Relaxed structures from a DFT study of these cases:
- tricarbonyl(trimethylenemethane)ruthenium adsorbed on a full inhibitor layer of benzenethiol (bound by PhSH → C6H5S* + ½ H2; 5.4 per nm²) on bare Cu(111)
- the reaction Ru(tmm)(CO)3 → Ru(tmm)(CO)2* + CO* (Ru(tmm)(CO)3 = tricarbonyl(trimethylenemethane)ruthenium) at a full inhibitor layer of benzenethiol (bound by PhSH → C6H5S* + ½ H2; 5.4 per nm²) on bare Cu(111)
- the reaction Ru(tmm)(CO)3 → Ru(CO)3* + tmm* (Ru(tmm)(CO)3 = tricarbonyl(trimethylenemethane)ruthenium) at a full inhibitor layer of benzenethiol (bound by PhSH → C6H5S* + ½ H2; 5.4 per nm²) on bare Cu(111)
- the reaction [C6H5S]* + Ru(tmm)(CO)3 → [C6H5S]Ru(tmm)(CO)2* + CO (Ru(tmm)(CO)3 = tricarbonyl(trimethylenemethane)ruthenium) at a full inhibitor layer of benzenethiol (bound by PhSH → C6H5S* + ½ H2; 5.4 per nm²) on bare Cu(111)
- tricarbonyl(trimethylenemethane)ruthenium adsorbed on a full inhibitor layer of benzenethiol (bound by PhSH → C6H5S* + ½ H2; 5.4 per nm²), less one molecule per cell, on bare Cu(111)
- the reaction Ru(tmm)(CO)3 → Ru(tmm)(CO)2* + CO* (Ru(tmm)(CO)3 = tricarbonyl(trimethylenemethane)ruthenium) at a full inhibitor layer of benzenethiol (bound by PhSH → C6H5S* + ½ H2; 5.4 per nm²), less one molecule per cell, on bare Cu(111)
- the reaction Ru(tmm)(CO)3 → Ru(CO)3* + tmm* (Ru(tmm)(CO)3 = tricarbonyl(trimethylenemethane)ruthenium) at a full inhibitor layer of benzenethiol (bound by PhSH → C6H5S* + ½ H2; 5.4 per nm²), less one molecule per cell, on bare Cu(111)
- the reaction [C6H5S]* + Ru(tmm)(CO)3 → [C6H5S]Ru(tmm)(CO)2* + CO (Ru(tmm)(CO)3 = tricarbonyl(trimethylenemethane)ruthenium) at a full inhibitor layer of benzenethiol (bound by PhSH → C6H5S* + ½ H2; 5.4 per nm²), less one molecule per cell, on bare Cu(111)

They can include metastable forms and reference structures, such as a clean host or a free molecule. Learned potentials proposed many of the starting structures, and made any amorphous part.

A slab (C55Cu108H46O3RuS8), relaxed in r2SCAN+rVV10 with the first 54 atoms held:
221
Lattice="13.0813 0 0 -6.5407 11.3288 0 0 0 32.5" pbc="T T F"
Cu 2.907 0 6
Cu 7.267 0 6
Cu 11.628 0 6
Cu 0.727 1.259 6
Cu 5.087 1.259 6
Cu 9.448 1.259 6
Cu -1.454 2.518 6
Cu 2.907 2.518 6
Cu 7.267 2.518 6
Cu 0.727 3.776 6
Cu 5.087 3.776 6
Cu 9.448 3.776 6
Cu -1.454 5.035 6
Cu 2.907 5.035 6
Cu 7.267 5.035 6
Cu -3.634 6.294 6
Cu 0.727 6.294 6
Cu 5.087 6.294 6
Cu -1.454 7.553 6
Cu 2.907 7.553 6
Cu 7.267 7.553 6
Cu -3.634 8.811 6
Cu 0.727 8.811 6
Cu 5.087 8.811 6
Cu -5.814 10.07 6
Cu -1.453 10.07 6
Cu 2.907 10.07 6
Cu 1.454 0 8.056
Cu 5.814 0 8.056
Cu 10.174 0 8.056
Cu -0.727 1.259 8.056
Cu 3.634 1.259 8.056
Cu 7.994 1.259 8.056
Cu 1.454 2.518 8.056
Cu 5.814 2.518 8.056
Cu 10.174 2.518 8.056
Cu -0.727 3.776 8.056
Cu 3.634 3.776 8.056
Cu 7.994 3.776 8.056
Cu -2.907 5.035 8.056
Cu 1.454 5.035 8.056
Cu 5.814 5.035 8.056
Cu -0.727 6.294 8.056
Cu 3.634 6.294 8.056
Cu 7.994 6.294 8.056
Cu -2.907 7.553 8.056
Cu 1.454 7.553 8.056
Cu 5.814 7.553 8.056
Cu -5.087 8.811 8.056
Cu -0.727 8.811 8.056
Cu 3.634 8.811 8.056
Cu -2.907 10.07 8.056
Cu 1.454 10.07 8.056
Cu 5.814 10.07 8.056
Cu 2.175 1.238 10.123
Cu 10.89 1.245 10.098
Cu 6.521 1.255 10.129
Cu 0.003 2.512 10.123
Cu 4.346 2.514 10.096
Cu 8.711 2.504 10.108
Cu 2.184 3.758 10.117
Cu 6.539 3.763 10.095
Cu 10.893 3.755 10.109
Cu 0.005 5.021 10.081
Cu 4.353 5.025 10.138
Cu 8.716 5.028 10.127
Cu -2.192 6.281 10.09
Cu 2.169 6.27 10.112
Cu 6.516 6.276 10.102
Cu -0.015 7.544 10.145
Cu 4.34 7.544 10.086
Cu 8.727 7.535 10.105
Cu -2.195 8.787 10.094
Cu 2.175 8.795 10.108
Cu 6.536 8.814 10.09
Cu -4.364 10.066 10.098
Cu 0 10.052 10.076
Cu 4.353 10.055 10.124
Cu -2.197 11.321 10.113
Cu 2.163 11.311 10.107
Cu 6.526 11.315 10.097
Cu 7.185 0.016 12.129
Cu 0.711 1.247 12.126
Cu 9.381 1.224 12.124
Cu 5.103 3.775 12.129
Cu 9.535 3.762 12.147
Cu -1.443 5.032 12.08
Cu 7.205 5.109 12.139
Cu 0.681 6.297 12.148
Cu 2.844 7.507 12.128
Cu 7.276 7.546 12.07
Cu -3.66 8.83 12.133
Cu 5.141 8.809 12.129
Cu -1.463 10.04 12.068
Cu 7.254 10.022 12.141
Cu 5.062 1.221 12.166
Cu 2.856 2.468 12.175
Cu 7.234 2.47 12.156
Cu -1.401 2.558 12.155
Cu 0.719 3.753 12.167
Cu 2.956 4.987 12.179
Cu 5.081 6.294 12.186
Cu 9.441 6.258 12.204
Cu -1.432 7.532 12.173
Cu 0.695 8.774 12.17
Cu 2.961 10.026 12.151
Cu -3.599 11.28 12.209
Cu 5.108 11.281 12.153
S 10.903 1.243 13.818
S 7.974 3.817 13.785
S 1.424 10.079 13.846
S 1.459 4.955 13.921
S -2.796 7.475 13.946
S 4.282 7.567 13.891
S 4.29 2.309 13.967
S -5.044 10.944 14.003
H 7.083 8.179 14.558
H -1.379 10.881 14.625
H 0.486 2.31 14.735
H -1.532 4.929 14.8
H 5.228 4.966 14.843
H 0.481 7.594 15.007
H 5.146 10.21 15.296
H 7.147 1.585 15.412
C 4.864 0.064 15.536
C 4.35 1.358 15.474
C 7.832 3.617 15.535
C 1.346 4.13 15.494
C -2.352 6.789 15.527
C 4.404 6.841 15.505
C 7.4 8.648 15.485
C 1.29 9.521 15.524
C -5.135 9.931 15.468
C 10.985 0.898 15.552
C 0.809 2.851 15.617
C -1.773 5.53 15.674
C 4.926 5.564 15.695
C 0.78 8.257 15.812
H 8.497 5.62 15.931
C 4.876 10.983 16.008
C 7.412 2.403 16.072
H 10.277 2.853 16.083
H 8.636 0.02 16.32
C 8.184 4.679 16.363
H 3.588 8.594 16.441
C 10.612 1.894 16.451
H 2.194 5.811 16.524
H -3.101 8.531 16.523
H 2.241 0.183 16.645
C 3.954 2.003 16.645
H 3.533 2.996 16.587
C 1.766 4.824 16.628
C 4.005 7.61 16.599
C 1.689 10.375 16.553
H 6.815 6.993 16.706
C -2.666 7.551 16.651
C 7.243 7.985 16.695
C -4.731 10.523 16.664
H -1.122 9.773 16.814
C -1.527 10.775 16.77
C 0.682 2.283 16.876
H 0.259 1.292 16.968
C -1.527 5.043 16.951
C 5.064 5.074 16.986
H -1.073 4.07 17.066
H 5.475 4.085 17.132
C 0.659 7.864 17.137
H 0.257 6.887 17.359
C 4.945 10.751 17.376
C 7.355 2.257 17.452
C 8.125 4.518 17.738
H 5.285 9.788 17.731
C 10.685 1.648 17.815
C 4.655 0.101 17.943
H 7.03 1.312 17.866
C 4.114 1.378 17.874
C 1.622 4.25 17.884
C -2.425 7.049 17.922
C 4.154 7.11 17.885
C 7.626 8.584 17.89
C -4.897 9.855 17.87
C 1.563 9.965 17.873
C 1.076 2.979 18.014
C -1.859 5.79 18.076
C 4.69 5.843 18.083
C 1.04 8.713 18.17
C 11.125 0.415 18.281
C 7.711 3.31 18.288
H 8.398 5.354 18.369
H 10.402 2.433 18.506
H 3.847 7.722 18.726
H 1.88 10.635 18.665
H 3.809 1.901 18.775
H 1.944 4.808 18.757
H -2.676 7.659 18.784
H 7.496 8.05 18.824
H -4.579 10.34 18.786
H -1.753 10.935 18.899
H 0.957 2.525 18.992
H -1.659 5.388 19.064
H 4.804 5.442 19.085
H 0.931 8.394 19.201
H 11.185 0.221 19.345
H 7.666 3.188 19.365
H 6.998 5.937 20.282
H 8.82 6.044 20.499
O 5.329 9.278 20.559
C 7.834 6.143 20.939
O -3.104 9.493 20.992
C 6.192 8.82 21.155
C -4.015 8.962 21.437
Ru 7.588 7.999 22.175
C 7.686 5.927 22.344
H 5.521 6.03 22.26
H -3.292 6.268 22.748
C 6.392 6.235 22.87
C 8.786 6.369 23.143
C 7.367 9.089 23.731
H 6.243 6.198 23.942
H 8.693 6.338 24.222
O 7.239 9.703 24.687

A slab (C55Cu108H46O3RuS8), relaxed in r2SCAN+rVV10 with the first 54 atoms held:
221
Lattice="13.0813 0 0 -6.5407 11.3288 0 0 0 32.5" pbc="T T F"
Cu 2.907 0 6
Cu 7.267 0 6
Cu 11.628 0 6
Cu 0.727 1.259 6
Cu 5.087 1.259 6
Cu 9.448 1.259 6
Cu -1.454 2.518 6
Cu 2.907 2.518 6
Cu 7.267 2.518 6
Cu 0.727 3.776 6
Cu 5.087 3.776 6
Cu 9.448 3.776 6
Cu -1.454 5.035 6
Cu 2.907 5.035 6
Cu 7.267 5.035 6
Cu -3.634 6.294 6
Cu 0.727 6.294 6
Cu 5.087 6.294 6
Cu -1.454 7.553 6
Cu 2.907 7.553 6
Cu 7.267 7.553 6
Cu -3.634 8.811 6
Cu 0.727 8.811 6
Cu 5.087 8.811 6
Cu -5.814 10.07 6
Cu -1.453 10.07 6
Cu 2.907 10.07 6
Cu 1.454 0 8.056
Cu 5.814 0 8.056
Cu 10.174 0 8.056
Cu -0.727 1.259 8.056
Cu 3.634 1.259 8.056
Cu 7.994 1.259 8.056
Cu 1.454 2.518 8.056
Cu 5.814 2.518 8.056
Cu 10.174 2.518 8.056
Cu -0.727 3.776 8.056
Cu 3.634 3.776 8.056
Cu 7.994 3.776 8.056
Cu -2.907 5.035 8.056
Cu 1.454 5.035 8.056
Cu 5.814 5.035 8.056
Cu -0.727 6.294 8.056
Cu 3.634 6.294 8.056
Cu 7.994 6.294 8.056
Cu -2.907 7.553 8.056
Cu 1.454 7.553 8.056
Cu 5.814 7.553 8.056
Cu -5.087 8.811 8.056
Cu -0.727 8.811 8.056
Cu 3.634 8.811 8.056
Cu -2.907 10.07 8.056
Cu 1.454 10.07 8.056
Cu 5.814 10.07 8.056
Cu 2.175 1.235 10.124
Cu 10.889 1.243 10.097
Cu 6.52 1.255 10.133
Cu 0.003 2.508 10.121
Cu 4.345 2.51 10.097
Cu 8.71 2.501 10.108
Cu 2.184 3.754 10.118
Cu 6.538 3.76 10.095
Cu 10.893 3.752 10.108
Cu 0.005 5.018 10.081
Cu 4.352 5.023 10.138
Cu 8.714 5.025 10.127
Cu -2.193 6.278 10.09
Cu 2.168 6.266 10.112
Cu 6.513 6.275 10.101
Cu -0.015 7.541 10.145
Cu 4.339 7.542 10.086
Cu 8.726 7.533 10.104
Cu -2.196 8.785 10.095
Cu 2.174 8.793 10.107
Cu 6.535 8.811 10.09
Cu -4.365 10.064 10.099
Cu -0.001 10.051 10.076
Cu 4.352 10.053 10.125
Cu -2.197 11.319 10.114
Cu 2.162 11.308 10.107
Cu 6.525 11.312 10.097
Cu 7.184 0.016 12.131
Cu 0.714 1.242 12.124
Cu 9.379 1.218 12.123
Cu 5.1 3.77 12.126
Cu 9.537 3.753 12.143
Cu -1.443 5.026 12.079
Cu 7.197 5.106 12.135
Cu 0.682 6.291 12.148
Cu 2.842 7.502 12.127
Cu 7.274 7.542 12.069
Cu -3.661 8.825 12.134
Cu 5.139 8.805 12.13
Cu -1.463 10.037 12.068
Cu 2.96 10.021 12.149
Cu 7.251 10.018 12.14
Cu 5.065 1.219 12.171
Cu -1.398 2.55 12.155
Cu 2.86 2.464 12.18
Cu 7.238 2.479 12.164
Cu 0.719 3.748 12.167
Cu 2.954 4.982 12.178
Cu 5.076 6.294 12.186
Cu 9.439 6.252 12.203
Cu -1.431 7.527 12.172
Cu 0.695 8.772 12.169
Cu -3.601 11.277 12.214
Cu 5.107 11.281 12.156
S 10.894 1.241 13.822
S 7.988 3.837 13.79
S 1.426 10.076 13.848
S 1.462 4.939 13.926
S -2.792 7.463 13.946
S 4.271 7.565 13.896
S 4.291 2.283 13.981
S -5.046 10.912 14.011
H 7.087 8.137 14.551
H -1.385 10.848 14.626
H 0.488 2.284 14.717
H -1.532 4.905 14.778
H 5.228 4.951 14.807
H 0.461 7.579 14.97
H 7.139 1.557 15.339
H 5.14 10.185 15.268
C 4.854 0.026 15.539
C 4.34 1.32 15.482
C 7.835 3.58 15.532
C 1.346 4.099 15.492
C -2.358 6.757 15.52
C 4.397 6.812 15.499
C 7.399 8.605 15.481
C 1.285 9.491 15.517
C -5.141 9.89 15.471
C 10.974 0.867 15.55
C 0.807 2.821 15.604
C -1.778 5.497 15.657
C 4.925 5.535 15.669
C 0.765 8.227 15.785
C 7.4 2.353 16.027
H 8.524 5.56 16
C 4.87 10.948 15.989
H 10.259 2.813 16.108
H 2.1 11.302 16.342
C 8.192 4.611 16.398
C 10.599 1.85 16.464
H 2.195 5.771 16.536
H -3.114 8.488 16.532
H 3.575 8.547 16.462
H 3.518 2.95 16.603
C 1.763 4.785 16.632
C 3.998 7.563 16.605
C 1.688 10.327 16.559
H 2.225 0.14 16.656
C 3.939 1.957 16.656
H 6.815 6.944 16.693
C -2.678 7.507 16.651
C 7.239 7.938 16.688
C -4.744 10.479 16.67
H -1.134 9.728 16.809
C -1.541 10.729 16.77
H 0.247 1.254 16.943
C 0.672 2.245 16.86
C -1.537 4.998 16.93
H -1.08 4.026 17.038
C 5.067 5.025 16.952
H 5.481 4.036 17.082
C 0.639 7.815 17.104
H 0.228 6.838 17.31
C 7.322 2.167 17.4
C 4.945 10.7 17.354
H 5.291 9.735 17.697
H 6.98 1.214 17.781
C 10.679 1.589 17.823
C 8.113 4.408 17.766
C 4.636 0.047 17.946
C 4.094 1.325 17.882
C 1.61 4.204 17.884
C -2.444 6.991 17.918
C 4.152 7.045 17.883
C 7.614 8.534 17.887
C -4.912 9.806 17.873
C 1.557 9.899 17.873
C 1.059 2.934 18.004
C -1.876 5.732 18.062
C 4.694 5.776 18.061
C 1.025 8.645 18.15
C 11.127 0.352 18.273
C 7.676 3.19 18.273
H 8.391 5.219 18.426
H 10.396 2.364 18.526
H 3.845 7.643 18.734
H 1.875 10.555 18.675
H 3.785 1.841 18.785
H 1.929 4.756 18.762
H -2.702 7.591 18.785
H 7.482 7.996 18.819
H -4.599 10.289 18.793
H -1.775 10.876 18.899
H 0.933 2.475 18.978
H -1.68 5.32 19.047
H 4.811 5.361 19.056
H 0.914 8.311 19.176
H 11.194 0.146 19.334
H 7.612 3.036 19.346
H 6.984 5.904 20.296
H 8.806 6.018 20.504
O 5.307 9.223 20.568
C 7.823 6.113 20.95
O -3.126 9.477 21
C 6.176 8.779 21.165
C -4.035 8.939 21.441
Ru 7.577 7.967 22.186
H 5.517 5.992 22.285
C 7.683 5.895 22.356
H -3.294 6.246 22.746
C 6.391 6.2 22.89
C 8.787 6.344 23.148
C 7.358 9.053 23.746
H 6.248 6.165 23.962
H 8.701 6.315 24.227
O 7.229 9.669 24.701

A slab (C49Cu108H41O3RuS7), relaxed in r2SCAN+rVV10 with the first 54 atoms held:
209
Lattice="13.0813 0 0 -6.5407 11.3288 0 0 0 30" pbc="T T F"
Cu 2.907 0 6
Cu 7.267 0 6
Cu 11.628 0 6
Cu 0.727 1.259 6
Cu 5.087 1.259 6
Cu 9.448 1.259 6
Cu -1.454 2.518 6
Cu 2.907 2.518 6
Cu 7.267 2.518 6
Cu 0.727 3.776 6
Cu 5.087 3.776 6
Cu 9.448 3.776 6
Cu -1.454 5.035 6
Cu 2.907 5.035 6
Cu 7.267 5.035 6
Cu -3.634 6.294 6
Cu 0.727 6.294 6
Cu 5.087 6.294 6
Cu -1.454 7.553 6
Cu 2.907 7.553 6
Cu 7.267 7.553 6
Cu -3.634 8.811 6
Cu 0.727 8.811 6
Cu 5.087 8.811 6
Cu -5.814 10.07 6
Cu -1.453 10.07 6
Cu 2.907 10.07 6
Cu 1.454 0 8.056
Cu 5.814 0 8.056
Cu 10.174 0 8.056
Cu -0.727 1.259 8.056
Cu 3.634 1.259 8.056
Cu 7.994 1.259 8.056
Cu 1.454 2.518 8.056
Cu 5.814 2.518 8.056
Cu 10.174 2.518 8.056
Cu -0.727 3.776 8.056
Cu 3.634 3.776 8.056
Cu 7.994 3.776 8.056
Cu -2.907 5.035 8.056
Cu 1.454 5.035 8.056
Cu 5.814 5.035 8.056
Cu -0.727 6.294 8.056
Cu 3.634 6.294 8.056
Cu 7.994 6.294 8.056
Cu -2.907 7.553 8.056
Cu 1.454 7.553 8.056
Cu 5.814 7.553 8.056
Cu -5.087 8.811 8.056
Cu -0.727 8.811 8.056
Cu 3.634 8.811 8.056
Cu -2.907 10.07 8.056
Cu 1.454 10.07 8.056
Cu 5.814 10.07 8.056
Cu 4.361 0.002 10.087
Cu 6.53 1.247 10.145
Cu 10.9 1.241 10.107
Cu 2.146 1.25 10.104
Cu -0.015 2.499 10.107
Cu 4.345 2.513 10.085
Cu 8.7 2.506 10.087
Cu 2.173 3.747 10.116
Cu 6.538 3.776 10.118
Cu 10.874 3.757 10.117
Cu 0.014 5.017 10.101
Cu 4.338 5.014 10.143
Cu 8.713 5.033 10.107
Cu -2.184 6.288 10.084
Cu 2.172 6.273 10.082
Cu 6.54 6.287 10.124
Cu -4.352 7.541 10.137
Cu -0.014 7.534 10.145
Cu 4.361 7.537 10.089
Cu -2.185 8.793 10.089
Cu 2.169 8.806 10.093
Cu 6.531 8.793 10.088
Cu -4.362 10.045 10.102
Cu 0.005 10.058 10.101
Cu 4.351 10.052 10.147
Cu 2.163 11.308 10.089
Cu 6.522 11.31 10.08
Cu 9.446 1.243 12.071
Cu 2.847 2.442 12.144
Cu 0.701 3.683 12.147
Cu -1.439 5.024 12.069
Cu 5.02 6.229 12.147
Cu 2.903 7.543 12.062
Cu 7.353 7.585 12.142
Cu -5.8 10.066 12.091
Cu -1.455 10.095 12.075
Cu -3.639 11.319 12.097
Cu 7.245 0.033 12.187
Cu 0.72 1.197 12.164
Cu 5.058 1.253 12.174
Cu 7.271 2.469 12.158
Cu 11.589 2.557 12.155
Cu 5.119 3.785 12.15
Cu 9.456 3.756 12.162
Cu 2.87 5.014 12.178
Cu 7.271 5.09 12.173
Cu -3.601 6.239 12.15
Cu 0.72 6.34 12.169
Cu -1.436 7.555 12.179
Cu 0.702 8.777 12.151
Cu 5.071 8.829 12.163
Cu -3.622 8.909 12.194
Cu 2.931 10.063 12.165
Cu 5.073 11.273 12.172
S 5.868 7.559 13.815
S 12.353 1.224 13.919
S 4.303 2.602 13.914
S 8.047 3.83 13.947
S 1.292 5.02 13.912
S -2.884 7.628 13.915
S 1.502 10.113 13.901
H -2.155 4.188 14.48
H -1.528 11.14 14.549
H 1.935 0.215 14.742
H 3.077 7.055 14.999
H 8.844 1.347 15.09
H -0.279 7.046 15.098
H 4.934 9.86 15.342
C 5.147 0.424 15.436
C 4.9 1.793 15.381
C 8.994 4.142 15.428
C 10.38 4.283 15.415
C 0.106 1.078 15.489
C 2.133 5.178 15.471
C 6.077 8.041 15.507
C 2.002 10.592 15.54
C 1.391 0.551 15.622
C -2.221 7.851 15.555
C 2.91 6.299 15.761
C 8.855 0.583 15.86
H 7.266 6.307 15.925
C -0.929 7.437 15.874
C 5.494 9.205 16.002
H 1.356 3.306 16.192
C 6.802 7.191 16.341
H 1.762 8.589 16.253
H -4.06 8.698 16.28
C 1.937 4.187 16.435
H 11.492 1.916 16.499
C 5.062 2.583 16.52
H 4.859 3.646 16.464
C -3.065 8.361 16.542
C 2.002 9.606 16.524
C -0.592 1.516 16.615
H 7.223 4.071 16.641
C 8.294 4.225 16.634
C -2.024 4.537 16.6
H -0.945 4.641 16.581
C -0.986 11.177 16.631
H -0.784 10.115 16.664
C 1.968 0.469 16.883
H 2.968 0.067 16.984
C 3.457 6.443 17.031
C 9.145 0.904 17.181
C -0.503 7.495 17.197
H 4.045 7.323 17.26
H 9.367 1.932 17.44
H 0.495 7.143 17.445
C 5.636 9.504 17.351
C 5.459 1.994 17.713
C 2.503 4.336 17.693
C 6.935 7.503 17.686
H 5.18 10.403 17.74
C 5.706 0.626 17.773
C 8.98 4.491 17.811
C 10.361 4.657 17.796
C 2.29 9.941 17.838
C -0.006 1.43 17.87
C -2.625 8.419 17.857
C 1.275 0.906 18.009
C 3.251 5.467 18.002
C -1.347 7.979 18.19
C 6.351 8.659 18.194
C 2.586 11.257 18.173
H 7.517 6.85 18.326
H 2.367 3.55 18.427
H 5.58 2.612 18.596
H -3.287 8.809 18.622
H 2.288 9.165 18.597
H 6.028 0.166 18.7
H -0.57 1.758 18.738
H 8.432 4.552 18.746
H -2.188 4.876 18.712
H 1.738 0.832 18.987
H 3.685 5.584 18.988
H 9.346 0.199 19.198
H -1.01 8.025 19.22
H 6.458 8.907 19.244
H 0.106 3.966 19.317
H 0.044 5.79 19.473
C 0.101 4.83 19.97
O 10.141 2.336 20.58
C 10.74 3.205 21.023
O -3.19 6.895 20.981
C 0.744 4.744 21.243
H 0.659 2.577 21.278
C -2.483 6.042 21.269
H 0.506 6.861 21.647
Ru -1.278 4.628 21.727
C 0.638 3.473 21.888
C 0.55 5.876 22.095
H 1.002 3.368 22.903
H 0.912 5.832 23.115
C -1.828 4.451 23.552
O -2.111 4.346 24.655

A slab (C49Cu108H41O3RuS7), relaxed in r2SCAN+rVV10 with the first 54 atoms held:
209
Lattice="13.0813 0 0 -6.5407 11.3288 0 0 0 30" pbc="T T F"
Cu 2.907 0 6
Cu 7.267 0 6
Cu 11.628 0 6
Cu 0.727 1.259 6
Cu 5.087 1.259 6
Cu 9.448 1.259 6
Cu -1.454 2.518 6
Cu 2.907 2.518 6
Cu 7.267 2.518 6
Cu 0.727 3.776 6
Cu 5.087 3.776 6
Cu 9.448 3.776 6
Cu -1.454 5.035 6
Cu 2.907 5.035 6
Cu 7.267 5.035 6
Cu -3.634 6.294 6
Cu 0.727 6.294 6
Cu 5.087 6.294 6
Cu -1.454 7.553 6
Cu 2.907 7.553 6
Cu 7.267 7.553 6
Cu -3.634 8.811 6
Cu 0.727 8.811 6
Cu 5.087 8.811 6
Cu -5.814 10.07 6
Cu -1.453 10.07 6
Cu 2.907 10.07 6
Cu 1.454 0 8.056
Cu 5.814 0 8.056
Cu 10.174 0 8.056
Cu -0.727 1.259 8.056
Cu 3.634 1.259 8.056
Cu 7.994 1.259 8.056
Cu 1.454 2.518 8.056
Cu 5.814 2.518 8.056
Cu 10.174 2.518 8.056
Cu -0.727 3.776 8.056
Cu 3.634 3.776 8.056
Cu 7.994 3.776 8.056
Cu -2.907 5.035 8.056
Cu 1.454 5.035 8.056
Cu 5.814 5.035 8.056
Cu -0.727 6.294 8.056
Cu 3.634 6.294 8.056
Cu 7.994 6.294 8.056
Cu -2.907 7.553 8.056
Cu 1.454 7.553 8.056
Cu 5.814 7.553 8.056
Cu -5.087 8.811 8.056
Cu -0.727 8.811 8.056
Cu 3.634 8.811 8.056
Cu -2.907 10.07 8.056
Cu 1.454 10.07 8.056
Cu 5.814 10.07 8.056
Cu 6.537 1.238 10.116
Cu 10.889 1.247 10.098
Cu 2.178 1.264 10.094
Cu -0.007 2.519 10.113
Cu 4.35 2.513 10.082
Cu 8.707 2.509 10.098
Cu 2.172 3.754 10.111
Cu 6.522 3.766 10.118
Cu 10.89 3.755 10.128
Cu 0 5.018 10.096
Cu 4.357 5.018 10.12
Cu 8.708 5.02 10.1
Cu -2.187 6.279 10.102
Cu 2.168 6.28 10.096
Cu 6.532 6.297 10.127
Cu -0.007 7.527 10.146
Cu 8.717 7.54 10.124
Cu 4.361 7.551 10.082
Cu -2.187 8.781 10.091
Cu 2.174 8.818 10.102
Cu 6.532 8.799 10.091
Cu -4.369 10.041 10.09
Cu 0.002 10.046 10.098
Cu -2.192 11.307 10.077
Cu 2.168 11.309 10.104
Cu 6.512 11.321 10.087
Cu 4.361 10.063 10.178
Cu 2.89 0.001 12.101
Cu 0.746 1.233 12.099
Cu 5.05 1.213 12.091
Cu 9.413 1.242 12.09
Cu 7.215 2.431 12.142
Cu -1.467 5.027 12.107
Cu 2.872 5.044 12.116
Cu 7.21 5.097 12.13
Cu 9.429 6.232 12.137
Cu 4.992 6.25 12.143
Cu 2.895 7.552 12.072
Cu -5.815 10.102 12.093
Cu -1.475 10.075 12.085
Cu 7.219 0.005 12.178
Cu 2.89 2.447 12.185
Cu -1.416 2.526 12.169
Cu 0.754 3.725 12.183
Cu 5.094 3.726 12.177
Cu 9.495 3.756 12.158
Cu 0.751 6.286 12.192
Cu -1.422 7.549 12.172
Cu 7.33 7.61 12.156
Cu 0.701 8.753 12.16
Cu 5.089 8.821 12.19
Cu -3.659 8.918 12.166
Cu 2.948 10.069 12.192
Cu 5.124 11.327 12.228
S 7.98 3.813 13.801
S -2.937 7.654 13.839
S 5.857 7.487 13.872
S 1.412 10.092 13.897
S 11.12 1.327 13.995
S 3.764 3.46 13.988
S 0.194 5.034 13.978
H 4.735 0.642 14.31
H 0.881 0.599 14.482
H 2.463 6.807 14.689
H 4.323 9.769 14.88
H -2.661 4.66 15.126
H 8.274 1.362 15.202
C 4.603 1.107 15.288
C 0.42 0.918 15.416
C 12.175 1.344 15.433
C 4.16 2.423 15.386
C 8.336 4.241 15.483
C 1.112 5.327 15.481
C -2.712 8.109 15.539
C 5.644 8.185 15.496
C 2.137 6.268 15.575
C 1.47 10.594 15.605
H -0.776 7.188 15.653
H -4.614 9.106 15.689
C 4.828 9.292 15.713
C 9.622 4.625 15.861
C 8.185 0.601 15.967
H 6.314 3.863 16.108
C -1.552 7.711 16.199
C -3.723 8.789 16.218
H 1.198 8.579 16.284
C 4.865 0.373 16.437
C 7.303 4.176 16.418
H 6.946 6.717 16.37
H -1.332 10.677 16.351
H -0.07 3.872 16.531
H 2.183 0.553 16.572
C 1.15 0.88 16.597
C 11.59 1.744 16.636
H 10.562 2.077 16.645
C 3.985 3.002 16.645
C 0.707 4.622 16.617
C 6.302 7.565 16.558
C 1.331 9.609 16.58
H 3.642 4.026 16.716
C 2.727 6.523 16.809
H 3.511 7.266 16.879
C 4.666 9.771 17.007
C 9.859 4.962 17.187
H 4.03 10.628 17.177
C 8.231 0.935 17.315
H -2.227 5.278 17.473
H 8.356 1.972 17.602
C -1.419 7.97 17.557
C -3.576 9.041 17.575
C 4.691 0.947 17.692
C 7.558 4.514 17.74
C 0.563 1.254 17.802
C -0.759 1.685 17.816
C 4.253 2.263 17.79
C 1.308 4.88 17.842
C 6.129 8.052 17.846
C 2.307 5.843 17.947
C 1.377 9.959 17.922
C 8.834 4.916 18.127
H -0.518 7.645 18.067
C 5.311 9.155 18.074
H -4.365 9.567 18.101
C -2.43 8.628 18.25
C 1.559 11.284 18.295
H 6.752 4.465 18.464
H 4.903 0.367 18.582
H 1.141 1.211 18.718
H 11.841 1.972 18.747
H 1.001 4.313 18.713
H 6.647 7.569 18.668
H 1.285 9.184 18.676
H 4.11 2.725 18.762
H 2.774 6.049 18.904
H 5.176 9.539 19.079
H 9.033 5.192 19.156
H 8.139 0.231 19.341
H -2.323 8.831 19.31
H -1.314 4.484 19.357
H -1.591 6.217 19.893
C -1.313 5.206 20.164
O 9.223 2.219 20.646
H -0.223 2.877 20.85
C 9.789 3.055 21.185
C -0.434 4.994 21.271
C -0.247 3.623 21.635
Ru -2.297 4.454 22.022
O 8.556 6.544 22.044
C 9.37 5.739 22.057
H -0.867 6.926 22.158
C -0.609 5.895 22.367
H 0.312 3.39 22.532
H -0.059 5.717 23.283
C 10.599 3.838 23.827
O 10.529 3.478 24.91
